Relaxed surfaces of Na2Si2O5 (Pbcn)

Miller indices refer to the conventional cell with roughly a = 6.4 Å, b = 4.9 Å, c = 15.4 Å. A slab's termination, or an adsorbate's site, needn't be the most stable one. Unless it was free, the lattice is the bulk crystal's, which may come from another functional.

A (001) slab (8 Na, 20 O and 8 Si atoms), relaxed in r2SCAN:
36
Lattice="4.8784 0 0 0 6.4011 0 0 0 28.4284" pbc="T T F"
Na 3.586 0.633 7.528
Na 1.147 2.568 7.528
O 1.299 0.366 7.719
O 3.739 2.834 7.719
O 1.878 4.344 8.784
O 4.318 5.257 8.784
Si 3.452 3.863 8.886
Si 1.013 5.739 8.886
O 3.722 3.254 10.364
O 1.283 6.347 10.364
Si 0.988 0.663 11.784
O 4.287 1.135 11.832
O 1.848 2.065 11.832
Si 3.427 2.538 11.784
O 3.706 3.493 13.021
O 1.267 6.109 13.021
Na 1.159 3.831 13.286
Na 3.598 5.771 13.286
Na 1.281 0.63 15.143
Na 3.72 2.57 15.143
O 3.611 0.292 15.408
O 1.172 2.908 15.408
Si 1.451 3.863 16.644
O 3.031 4.336 16.596
O 0.591 5.266 16.596
Si 3.89 5.738 16.644
O 3.596 0.054 18.064
O 1.157 3.147 18.064
Si 3.866 0.662 19.542
Si 1.426 2.538 19.542
O 0.561 1.144 19.645
O 3 2.057 19.645
O 1.14 3.567 20.709
O 3.579 6.035 20.709
Na 3.731 3.833 20.901
Na 1.292 5.768 20.901

A (111) slab (24 Na, 60 O and 24 Si atoms), relaxed in r2SCAN with the first 36 atoms held:
108
Lattice="8.0481 0 0 2.9571 15.9279 0 0 0 25.7422" pbc="T T F"
O 6.444 13.936 11.173
Na 3.234 15.377 11.287
Na 1.678 7.389 11.385
O 3.494 5.879 11.545
O 8.244 10.66 11.765
Si 9.878 10.691 11.943
O 4.55 1.457 12.003
Na 8.26 15.191 12.028
Na 6.704 7.203 12.126
O 5.967 9.401 12.082
Si 8.112 2.635 12.31
O 1.014 1.366 12.364
O 2.431 9.31 12.443
O 4.219 13.602 12.503
Si 5.854 13.491 12.646
Si 6.918 10.493 12.729
O 0.771 3.992 12.83
O 4.795 3.992 12.83
O 6.21 11.936 12.912
O 10.234 11.936 12.912
Si 4.088 5.435 13.013
Si 5.151 2.437 13.096
O 6.786 2.326 13.239
O 8.574 6.618 13.299
Si 2.894 13.293 13.433
O 9.991 14.562 13.378
Na 4.301 8.725 13.616
Na 2.745 0.737 13.715
O 5.038 6.527 13.66
O 6.455 14.471 13.739
Si 1.127 5.237 13.799
O 2.762 5.267 13.978
O 7.511 10.049 14.198
Na 9.327 8.539 14.357
Na 7.771 0.55 14.456
O 4.561 1.992 14.569
Na 5.648 1.214 7.207
O 9.44 15.09 7.456
O 6.759 7.098 7.824
Na 4.945 8.268 7.768
O 3.115 11.686 8.054
Na 0.266 0.134 8.243
O 7.356 2.27 8.299
Na 9.2 8.042 8.275
O 8.926 10.206 8.493
O 4.082 2.284 8.671
Si 4.537 11.571 8.727
Si 8.862 14.503 8.81
O 7.196 14.688 8.772
O 5.21 10.196 8.92
Si 3.119 3.444 8.958
O 3.539 4.949 9.041
O 7.747 4.893 9.002
Si 9.757 11.439 8.969
O 5.289 12.895 9.049
O 9.043 12.869 9.048
Si 7.062 6.393 9.203
O 1.622 3.118 9.318
Si 7.978 3.332 9.274
O 3.431 7.531 9.458
Si 5.916 14.312 9.655
O 4.81 15.432 9.683
Na 7.238 9.559 9.822
Na 5.805 1.528 10.046
Si 4.058 6.195 10.023
O 5.665 6.104 10.12
O 7.973 7.313 10.148
O 9.413 15.304 10.099
O 2.458 11.094 10.45
Na 4.115 9.313 10.739
Na 2.654 1.248 10.772
O 7.525 2.953 10.81
O 3.48 12.975 14.932
Na 6.89 6.615 15.003
Na 8.351 14.68 14.97
O 8.547 4.834 15.292
O 1.592 0.624 15.643
O 3.033 8.615 15.595
O 5.34 9.824 15.623
Si 6.947 9.733 15.719
Na 5.2 14.4 15.697
Na 3.767 6.368 15.92
O 6.195 0.496 16.059
Si 5.089 1.616 16.087
O 7.575 8.397 16.284
O 9.383 12.81 16.424
Si 3.943 9.535 16.539
Si 3.027 12.596 16.468
O 5.716 3.033 16.693
O 1.962 3.059 16.694
O 3.259 11.035 16.74
O 7.466 10.979 16.701
Si 1.248 4.489 16.773
O 5.795 5.732 16.822
Si 7.887 12.484 16.785
Si 2.143 1.425 16.932
O 3.809 1.24 16.971
Si 6.468 4.357 17.015
O 6.924 13.644 17.071
O 2.079 5.722 17.249
O 3.65 13.657 17.443
Na 1.805 7.886 17.467
Na 10.739 15.793 17.499
O 7.89 4.242 17.688
O 4.247 8.83 17.918
Na 6.061 7.66 17.974
O 1.565 0.838 18.286
Na 5.357 14.714 18.535

A (110) slab (24 Na, 60 O and 24 Si atoms), relaxed in r2SCAN with the first 44 atoms held:
108
Lattice="8.0481 0 0 0 15.4481 0 0 0 26.0403" pbc="T T F"
Si 5.151 2.418 10.704
Si 1.127 5.306 10.704
O 6.786 2.346 10.87
O 2.762 5.378 10.87
O 5.286 10.07 11.29
O 1.262 13.102 11.29
Si 6.921 10.142 11.456
Si 2.897 13.03 11.456
Na 2.745 0.92 11.719
Na 6.769 6.804 11.719
O 3.01 8.925 11.905
O 7.034 14.247 11.905
O 3.253 11.586 12.092
O 7.277 11.586 12.092
O 4.561 2.346 12.242
O 0.537 5.378 12.242
O 7.522 8.925 12.277
Si 3.961 10.142 12.267
Si 7.985 13.03 12.267
O 3.498 14.247 12.277
Na 7.771 0.92 12.483
Na 3.747 6.804 12.483
Na 1.344 8.644 13.558
Na 5.368 14.528 13.558
O 1.593 1.201 13.763
Si 5.155 2.418 13.774
Si 1.13 5.306 13.774
O 5.617 6.523 13.763
O 4.554 10.07 13.799
O 0.53 13.102 13.799
O 1.838 3.862 13.948
O 5.862 3.862 13.948
O 6.105 1.201 14.136
O 2.081 6.523 14.136
Na 6.37 8.644 14.321
Na 2.346 14.528 14.321
Si 2.194 2.418 14.584
Si 6.218 5.306 14.584
O 3.829 2.346 14.75
O 7.853 5.378 14.75
O 2.329 10.07 15.17
O 6.353 13.102 15.17
Si 3.964 10.142 15.336
Si 7.988 13.03 15.336
O 7.719 10.3 7.46
O 3.695 12.872 7.46
Na 5.932 0.852 8.032
Na 1.908 6.872 8.032
O 5.715 8.681 8.331
O 1.691 14.491 8.331
O 7.786 1.961 8.395
O 3.762 5.763 8.395
Si 6.416 10.046 8.431
Si 2.392 13.126 8.431
Na 2.288 1.168 8.633
Na 6.312 6.556 8.633
Si 0.866 10.336 8.573
O 5.484 11.352 8.611
O 1.46 11.82 8.611
Si 4.89 12.836 8.573
O 1.847 9.146 8.76
O 5.871 14.027 8.76
Na 4.003 8.389 9.677
Na 8.027 14.783 9.677
O 7.532 10.18 9.829
O 3.508 12.992 9.829
O 4.497 1.227 9.867
Si 0.087 2.366 9.887
Si 4.111 5.358 9.887
O 0.473 6.497 9.867
O 0.738 3.871 10.056
O 4.762 3.853 10.056
O 1.024 1.252 10.564
O 5.048 6.472 10.564
Na 1.185 8.378 10.761
Na 5.209 14.794 10.761
Na 7.93 0.654 15.279
Na 3.906 7.07 15.279
O 0.043 8.976 15.476
O 4.067 14.196 15.476
O 0.329 11.595 15.984
O 4.353 11.577 15.984
O 1.583 2.456 16.211
O 5.607 5.268 16.211
O 4.618 8.951 16.174
Si 0.98 10.09 16.154
Si 5.004 13.082 16.154
O 0.594 14.221 16.174
Na 5.112 0.665 16.363
Na 1.088 7.059 16.363
O 7.268 1.421 17.281
O 3.244 6.303 17.281
O 3.632 3.628 17.429
O 7.656 4.096 17.429
Na 6.827 8.892 17.407
Na 2.803 14.28 17.407
Si 0.201 2.612 17.467
Si 4.225 5.112 17.467
Si 2.699 2.322 17.61
Si 6.723 5.402 17.61
O 1.329 9.685 17.646
O 5.353 13.487 17.646
O 3.4 0.957 17.709
O 7.424 6.767 17.709
Na 3.183 8.576 18.008
Na 7.207 14.596 18.008
O 1.396 2.576 18.581
O 5.42 5.148 18.581

A (021) slab (40 Na, 100 O and 40 Si atoms), relaxed in r2SCAN with the first 64 atoms held:
180
Lattice="6.4011 0 0 0 31.279 0 0 0 26.5932" pbc="T T F"
O 2.894 8.998 11.125
O 0.307 24.638 11.125
O 3.201 11.626 11.542
Si 2.532 13.098 11.48
O 0 27.266 11.542
Si 0.669 28.737 11.48
O 5.27 2.224 11.844
O 4.332 17.863 11.844
O 5.27 10.04 11.867
Na 5.771 14.551 11.885
O 4.332 25.679 11.867
Na 3.831 30.19 11.885
O 3.507 14.255 11.955
O 6.094 29.894 11.955
O 2.894 1.004 12.229
O 0.307 16.644 12.229
Na 0.63 0.708 12.298
O 1.131 5.219 12.317
O 1.131 13.035 12.34
Na 2.57 16.348 12.298
O 2.069 20.859 12.317
O 2.069 28.675 12.34
O 3.201 3.633 12.642
O 0 19.272 12.642
Si 3.869 2.162 12.704
Si 5.732 17.801 12.704
O 3.507 6.261 13.059
O 6.094 21.9 13.059
Si 2.532 5.013 13.154
Na 5.771 6.521 13.216
Si 0.669 20.653 13.154
Na 3.831 22.16 13.216
Na 2.57 8.358 13.377
Si 5.732 9.865 13.439
Na 0.63 23.997 13.377
Si 3.869 25.505 13.439
O 0.307 8.618 13.535
O 2.894 24.257 13.535
Si 0.669 12.717 13.889
Si 2.532 28.357 13.889
O 0 11.246 13.951
O 3.201 26.885 13.951
O 4.332 1.843 14.253
O 4.332 9.659 14.276
Na 3.831 14.17 14.295
O 5.27 17.483 14.253
O 5.27 25.299 14.276
Na 5.771 29.81 14.295
O 6.094 13.874 14.364
O 3.507 29.514 14.364
O 0.307 0.624 14.638
O 2.894 16.263 14.638
Na 2.57 0.328 14.708
O 2.069 4.839 14.726
O 2.069 12.655 14.749
Na 0.63 15.967 14.708
O 1.131 20.478 14.726
O 1.131 28.294 14.749
Si 5.732 1.781 15.113
O 0 3.252 15.052
Si 3.869 17.421 15.113
O 3.201 18.892 15.052
O 6.094 5.88 15.468
O 3.507 21.52 15.468
O 1.488 6.982 7.448
O 1.712 22.622 7.448
Na 0.829 1.142 7.646
O 3.339 4.888 7.625
Na 2.372 16.782 7.646
O 6.263 20.528 7.625
O 1.537 14.686 7.89
O 1.664 30.326 7.89
Si 2.729 6.332 8.112
Si 0.471 21.971 8.112
Na 5.964 7.319 8.3
Na 2.485 9.103 8.312
Na 3.638 22.958 8.3
Na 0.716 24.743 8.312
O 0.124 12.229 8.43
O 3.077 27.868 8.43
O 2.173 2.593 8.498
O 1.028 18.232 8.498
O 3.824 7.333 8.645
O 5.778 22.973 8.645
Si 2.951 3.879 8.859
Si 0.801 13.773 8.946
Si 0.249 19.519 8.859
Si 2.4 29.413 8.946
O 0.411 9.579 8.968
Si 5.971 10.873 8.992
O 2.789 25.219 8.968
Si 3.631 26.513 8.992
Na 3.779 14.728 9.29
Na 5.823 30.367 9.29
O 5.672 1.405 9.358
O 3.929 17.045 9.358
O 4.453 10.682 9.495
O 5.148 26.322 9.495
Na 3.229 0.931 9.567
Na 6.373 16.57 9.567
O 2.174 5.279 9.691
O 5.966 14.399 9.717
O 1.026 20.919 9.691
O 3.636 30.038 9.717
O 4.191 3.609 9.862
O 2.031 13.244 9.94
O 5.41 19.248 9.862
O 1.169 28.883 9.94
Si 5.483 2.684 10.26
O 0.286 3.761 10.329
Si 4.119 18.323 10.26
O 2.914 19.401 10.329
O 6.276 6.515 10.501
O 3.325 22.155 10.501
Si 0.784 5.238 10.688
Si 2.417 20.878 10.688
Na 3.992 6.862 10.805
Na 5.609 22.502 10.805
Na 0.681 8.603 11.025
Si 3.856 10.262 11.043
Na 2.52 24.242 11.025
Si 5.745 25.901 11.043
Si 0.656 4.617 15.55
Na 3.881 6.276 15.568
Si 2.545 20.256 15.55
Na 5.72 21.916 15.568
Na 0.792 8.017 15.789
Na 2.409 23.656 15.789
Si 3.984 9.64 15.905
Si 5.618 25.28 15.905
O 3.076 8.363 16.092
O 0.125 24.003 16.092
O 3.487 11.117 16.264
Si 2.282 12.195 16.333
O 6.115 26.757 16.264
Si 0.918 27.835 16.333
O 5.232 1.635 16.653
O 0.991 11.27 16.732
O 4.37 17.274 16.653
O 2.21 26.909 16.732
O 2.765 0.48 16.876
O 5.375 9.599 16.902
O 0.435 16.119 16.876
O 4.227 25.239 16.902
Na 0.028 13.948 17.027
Na 3.172 29.587 17.027
O 1.253 4.196 17.099
O 1.948 19.836 17.099
O 2.472 13.473 17.235
O 0.729 29.113 17.235
Na 0.578 0.151 17.303
Na 2.622 15.79 17.303
Si 4.001 1.106 17.647
Si 2.77 4.005 17.601
O 3.612 5.299 17.626
Si 5.6 16.745 17.647
Si 0.43 19.645 17.601
O 5.99 20.939 17.626
Si 6.152 10.999 17.735
Si 3.45 26.639 17.735
O 0.623 7.546 17.949
O 2.577 23.185 17.949
O 5.373 12.286 18.095
O 4.228 27.925 18.095
O 3.324 2.65 18.163
O 6.277 18.289 18.163
Na 5.686 5.775 18.282
Na 2.763 7.56 18.293
Na 3.916 21.415 18.282
Na 0.437 23.199 18.293
Si 5.93 8.547 18.481
Si 3.672 24.186 18.481
O 4.737 0.192 18.703
O 4.864 15.832 18.703
Na 4.029 13.736 18.947
Na 5.572 29.376 18.947
O 0.138 9.991 18.968
O 3.062 25.63 18.968
O 4.689 7.896 19.145
O 4.913 23.536 19.145

A (211) slab (32 Na, 80 O and 32 Si atoms), relaxed in r2SCAN with the first 60 atoms held:
144
Lattice="11.6692 0 0 4.079 15.6782 0 0 0 26.0417" pbc="T T F"
O 8.768 1.575 10.968
O 10.722 9.404 11.023
Si 7.704 13.565 11.053
Si 5.267 5.681 11.31
Si 10.765 13.527 11.27
Na 11.226 7.179 11.44
O 13.074 10.502 11.393
Na 13.372 15.03 11.371
Si 8.328 5.644 11.526
O 8.938 4.153 11.674
Na 2.66 7.131 11.72
Na 5.498 9.004 11.685
O 10.889 11.982 11.731
Na 4.806 14.982 11.651
Na 3.352 1.153 11.754
Si 11.499 10.491 11.879
Na 6.455 1.104 12.034
O 6.753 5.633 12.012
Na 8.601 8.956 11.965
Si 9.062 2.608 12.135
Si 2.891 10.454 12.095
Si 12.124 2.57 12.352
O 9.105 6.731 12.382
O 11.059 14.56 12.437
O 4.199 5.539 12.557
O 7.754 13.356 12.684
O 1.231 1.259 12.792
O 10.548 2.417 12.813
O 3.185 9.088 12.847
O 1.064 3.924 12.992
O 14.684 11.754 13.049
O 12.563 6.59 13.194
O 5.2 13.261 13.229
O 14.517 14.419 13.25
O 7.994 2.322 13.358
O 11.549 10.139 13.484
O 4.689 1.118 13.605
O 6.643 8.948 13.66
Si 3.625 13.108 13.69
Si 12.857 5.224 13.947
Si 6.686 13.07 13.906
O 8.995 10.045 14.03
Na 9.293 14.574 14.008
Na 7.147 6.723 14.077
Si 4.249 5.187 14.163
O 4.859 3.696 14.311
Na 13.088 8.547 14.322
Na 12.397 14.525 14.288
Na 10.942 0.696 14.391
Na 10.251 6.674 14.357
O 6.81 11.525 14.368
Si 7.42 10.035 14.515
O 2.674 5.177 14.649
Na 4.523 8.499 14.602
Na 2.376 0.648 14.671
Si 10.481 9.997 14.732
Si 4.983 2.151 14.772
Si 8.045 2.114 14.989
O 5.026 6.274 15.019
O 6.98 14.103 15.074
Na 11.212 0.808 7.276
O 4.11 14.323 7.294
O 13.128 13.346 7.745
O 8.969 7.105 7.84
O 9.107 4.255 8.071
O 7.513 0.031 8.222
Si 14.707 13.707 8.244
O 8.305 11.021 8.356
O 1.282 1.407 8.498
O 12.622 4.098 8.543
Na 5.942 14.806 8.509
Si 9.177 5.734 8.592
O 3.053 9.975 8.573
Si 12.482 14.536 8.734
Na 9.467 9.181 8.782
O 5.601 10.902 8.802
Na 8.339 2.332 8.892
Na 3.362 7.826 8.899
Na 12.864 11.206 8.921
Na 9.52 15.399 8.945
Na 6.975 7.679 8.995
Si 12.262 5.502 9.207
O 3.505 12.511 9.231
O 14.052 14.946 9.226
Si 4.076 10.942 9.295
Si 1.346 2.703 9.35
O 10.769 5.914 9.394
Si 7.168 10.871 9.427
O 1.698 6.451 9.724
O 2.916 3.059 9.874
O 8.197 5.941 9.947
Si 4.47 2.998 10.032
O 11.838 13.717 10.026
O 5.167 1.635 10.158
O 5.206 4.335 10.33
O 7.245 9.502 10.295
O 7.11 12.218 10.436
O 4.9 6.966 10.466
O 9.292 13.808 10.613
O 6.892 14.875 10.616
O 12.159 2.777 10.722
O 4.024 10.632 10.929
O 11.724 5.046 15.112
O 3.589 12.901 15.319
O 8.856 0.804 15.425
O 6.456 1.87 15.428
O 8.638 3.461 15.606
O 10.848 8.712 15.576
O 8.504 6.176 15.747
O 10.542 11.343 15.711
O 10.581 14.043 15.884
O 3.91 1.961 16.016
Si 11.278 12.68 16.009
O 7.551 9.737 16.094
O 12.832 12.619 16.168
O 14.051 9.227 16.318
Si 8.58 4.808 16.615
O 4.979 9.764 16.648
Si 11.672 4.736 16.747
Si 14.402 12.975 16.692
O 1.696 0.733 16.816
O 12.243 3.167 16.81
Si 3.486 10.177 16.835
Na 8.773 7.999 17.047
Na 6.228 0.279 17.096
Na 2.884 4.472 17.121
Na 12.386 7.852 17.143
Na 7.409 13.346 17.149
O 10.147 4.776 17.24
Si 3.266 1.142 17.308
Na 6.281 6.497 17.259
Si 6.572 9.944 17.45
Na 9.806 0.872 17.533
O 12.695 5.703 17.469
O 3.126 11.581 17.499
O 14.466 14.272 17.544
O 7.443 4.657 17.686
Si 1.041 1.971 17.797
O 8.235 15.647 17.82
O 6.641 11.423 17.971
O 6.779 8.573 18.201
O 2.62 2.332 18.297
O 11.638 1.355 18.747
Na 4.536 14.87 18.766

A (100) slab (16 Na, 40 O and 16 Si atoms), relaxed in r2SCAN:
72
Lattice="4.8784 0 0 0 15.4481 0 0 0 26.6841" pbc="T T F"
O 4.146 5.16 7.558
O 0.732 12.884 7.558
Na 3.714 1.038 7.842
Na 1.164 8.762 7.842
O 1.392 1.319 8.235
O 3.486 9.043 8.235
Si 0.615 5.255 8.29
Si 4.263 12.979 8.29
O 1.398 3.965 8.814
O 1.183 6.627 8.808
O 3.481 11.689 8.814
O 3.696 14.351 8.808
Na 3.411 6.898 8.97
Na 1.467 14.622 8.97
Si 1.08 2.429 9.303
Si 3.798 10.153 9.303
O 4.371 2.348 9.749
O 0.507 10.072 9.749
O 1.924 2.276 10.702
O 2.954 10 10.702
Si 3.504 2.379 11.149
Na 1.132 6.812 11.11
Si 1.374 10.103 11.149
Na 3.746 14.536 11.11
O 3.708 6.449 11.324
O 1.171 14.173 11.324
O 3.738 3.815 11.855
O 1.141 11.539 11.855
O 3.813 1.145 12.093
O 1.066 8.869 12.093
Na 1.225 0.824 12.363
Si 3.442 5.309 12.397
Na 3.654 8.548 12.363
Si 1.436 13.033 12.397
O 1.88 5.466 12.899
O 2.999 13.19 12.899
O 4.319 5.466 13.785
O 0.56 13.19 13.785
Na 3.664 0.824 14.321
Si 1.003 5.309 14.287
Na 1.214 8.548 14.321
Si 3.875 13.033 14.287
O 1.374 1.145 14.591
O 3.505 8.869 14.591
O 1.299 3.815 14.829
O 3.58 11.539 14.829
O 1.269 6.449 15.36
O 3.61 14.173 15.36
Si 1.065 2.379 15.535
Si 3.814 10.103 15.535
Na 3.571 6.812 15.574
Na 1.307 14.536 15.574
O 4.364 2.276 15.982
O 0.515 10 15.982
O 1.932 2.348 16.935
O 2.946 10.072 16.935
Si 3.52 2.429 17.381
Si 1.359 10.153 17.381
Na 0.972 6.898 17.714
Na 3.906 14.622 17.714
O 3.837 3.965 17.87
O 3.622 6.627 17.876
O 1.042 11.689 17.87
O 1.257 14.351 17.876
O 3.832 1.319 18.449
Si 3.054 5.255 18.394
O 1.047 9.043 18.449
Si 1.824 12.979 18.394
Na 1.275 1.038 18.842
Na 3.603 8.762 18.842
O 1.707 5.16 19.126
O 3.172 12.884 19.126

A (122) slab (40 Na, 100 O and 40 Si atoms), relaxed in r2SCAN with the first 66 atoms held:
180
Lattice="13.7001 0 0 1.7371 16.1067 0 0 0 25.8451" pbc="T T F"
O 3.694 13.62 10.926
O 2.861 5.593 11.017
O 5.137 9.285 10.995
Si 11.688 1.356 11.16
O 8.997 12.516 11.23
O 13.534 8.193 11.339
O 11.111 9.38 11.315
Na 7.85 15.941 11.297
O 12.702 0.167 11.431
Si 1.847 4.448 11.436
Na 7.027 7.921 11.411
Si 12.726 9.535 11.586
O 14.97 12.611 11.55
Si 3.097 1.544 11.797
O 3.406 11.098 11.782
O 2.575 3.073 11.877
Si 2.885 12.627 11.862
O 4.711 1.56 12.109
Si 6.956 4.636 12.073
Na 12.654 6.25 12.248
Si 4.134 9.723 12.223
O 6.979 14.004 12.228
O 8.571 4.792 12.344
O 6.147 5.978 12.32
O 10.685 1.655 12.429
Na 13.568 14.337 12.362
Si 7.994 12.815 12.499
O 3.12 8.578 12.641
O 2.288 0.552 12.733
O 0.844 4.886 12.664
Na 8.795 0.284 12.82
Na 3.991 6.446 12.911
Na 9.709 8.371 12.935
O 7.266 11.421 12.875
O 6.435 3.395 12.97
Na 4.905 14.533 13.025
O 11.412 14.265 13.112
O 10.58 6.239 13.204
O 12.856 9.93 13.181
Si 5.706 2.002 13.347
O 3.015 13.161 13.416
Na 0.132 0.479 13.483
O 7.553 8.839 13.525
O 5.129 10.025 13.502
O 6.721 0.812 13.617
Si 9.566 5.093 13.623
Na 1.046 8.566 13.597
O 8.989 13.256 13.736
Si 6.744 10.181 13.772
Si 10.815 2.189 13.983
O 11.125 11.744 13.968
Si 10.603 13.272 14.048
O 10.294 3.718 14.063
O 12.43 2.206 14.295
Si 0.975 5.281 14.259
Na 6.673 6.895 14.434
Si 11.853 10.368 14.409
O 14.698 14.649 14.415
O 2.589 5.437 14.53
O 13.866 6.623 14.506
Na 7.587 14.982 14.548
O 4.703 2.3 14.615
Si 2.012 13.46 14.685
O 10.839 9.223 14.828
O 10.006 1.197 14.919
O 8.563 5.531 14.85
Na 3.527 14.731 6.535
O 2.463 12.988 7.035
O 2.803 10.298 7.36
O 4.466 1.606 7.967
Si 2.735 11.843 8.028
Na 11.436 13.376 8.039
Si 4.904 3.108 8.092
O 6.459 3.408 8.081
Na 1.556 3.604 8.116
O 4.281 15.844 8.116
Na 10.685 3.628 8.195
O 3.852 4.225 8.175
O 0.99 8.281 8.228
Si 2.295 9.058 8.222
O 12.923 3.465 8.29
O 11.028 15.715 8.255
O 5.756 9.704 8.498
Na 8.752 15.006 8.516
Na 8.271 6.959 8.688
O 4.356 11.969 8.668
O 9.403 12.821 8.684
O 8.769 4.704 8.789
O 10.774 8.419 8.758
Si 3.755 0.366 8.899
Si 5.696 11.208 8.944
Na 13.463 15.351 9.006
Na 12.711 7.379 9.109
O 3.482 8.477 9.14
O 8.41 2.105 9.2
Si 7.726 3.587 9.188
O 1.668 11.541 9.227
O 6.73 15.57 9.336
O 5.928 7.251 9.399
Si 9.102 0.609 9.501
Si 5.088 8.545 9.511
O 6.979 11.934 9.476
Si 8.756 11.856 9.736
O 13.184 13.226 9.661
Si 12.955 3.95 9.814
O 9.102 10.306 9.762
O 10.668 1.001 9.925
Na 4.797 5.426 10.01
O 12.161 5.302 10.142
Si 10.06 8.934 10.057
O 3.041 1.108 10.216
O 0.872 4.104 10.18
Si 14.134 12.074 10.234
Na 5.755 13.859 10.288
O 6.85 4.036 10.518
Na 2.899 15.723 10.483
Na 10.044 5.767 10.686
O 9.061 7.85 10.7
O 13.289 10.773 10.673
O 10.012 15.986 10.661
O 12.418 2.752 10.827
Na 1.878 7.569 10.829
Na 10.875 13.852 10.887
Na 2.825 0.964 14.958
Na 11.822 7.247 15.016
O 14.983 12.064 15.018
O 4.639 6.967 15.146
O 14.111 4.044 15.173
Na 3.656 9.05 15.159
O 5.425 14.938 15.184
O 6.85 10.78 15.327
Na 12.539 15.2 15.362
Na 7.945 0.958 15.558
Si 13.266 2.743 15.611
O 10.659 13.708 15.63
O 1.539 9.514 15.703
O 12.828 10.713 15.665
Si 3.64 5.882 15.788
Na 8.903 9.391 15.835
O 3.032 13.816 15.921
Si 14.445 10.866 16.031
Si 4.944 2.961 16.109
O 4.598 4.51 16.083
O 0.516 1.591 16.184
Si 8.612 6.271 16.334
Si 4.599 14.208 16.344
O 6.722 2.882 16.369
O 7.772 7.565 16.446
O 8.708 15.353 16.509
O 12.032 3.275 16.619
O 5.29 12.711 16.645
O 10.218 6.34 16.705
Na 0.989 7.437 16.736
Si 5.974 11.23 16.658
Na 1.974 15.572 16.839
Si 8.004 3.608 16.901
Si 9.945 14.45 16.946
O 2.926 6.398 17.087
O 4.931 10.112 17.056
O 4.297 1.996 17.161
O 9.344 2.847 17.177
Na 5.429 7.858 17.157
O 7.944 5.112 17.347
Na 6.686 15.917 17.329
Si 11.405 5.758 17.623
O 12.71 6.535 17.617
O 14.477 11.351 17.555
O 4.409 15.208 17.59
O 9.848 10.591 17.67
Na 3.015 11.188 17.65
Na 12.144 11.213 17.729
O 11.156 15.08 17.729
Na 2.264 1.441 17.807
Si 10.965 2.973 17.817
O 7.241 11.409 17.764
Si 8.796 11.709 17.753
O 9.234 13.21 17.878
O 10.897 4.518 18.485
O 11.237 1.829 18.81
Na 10.173 0.085 19.31
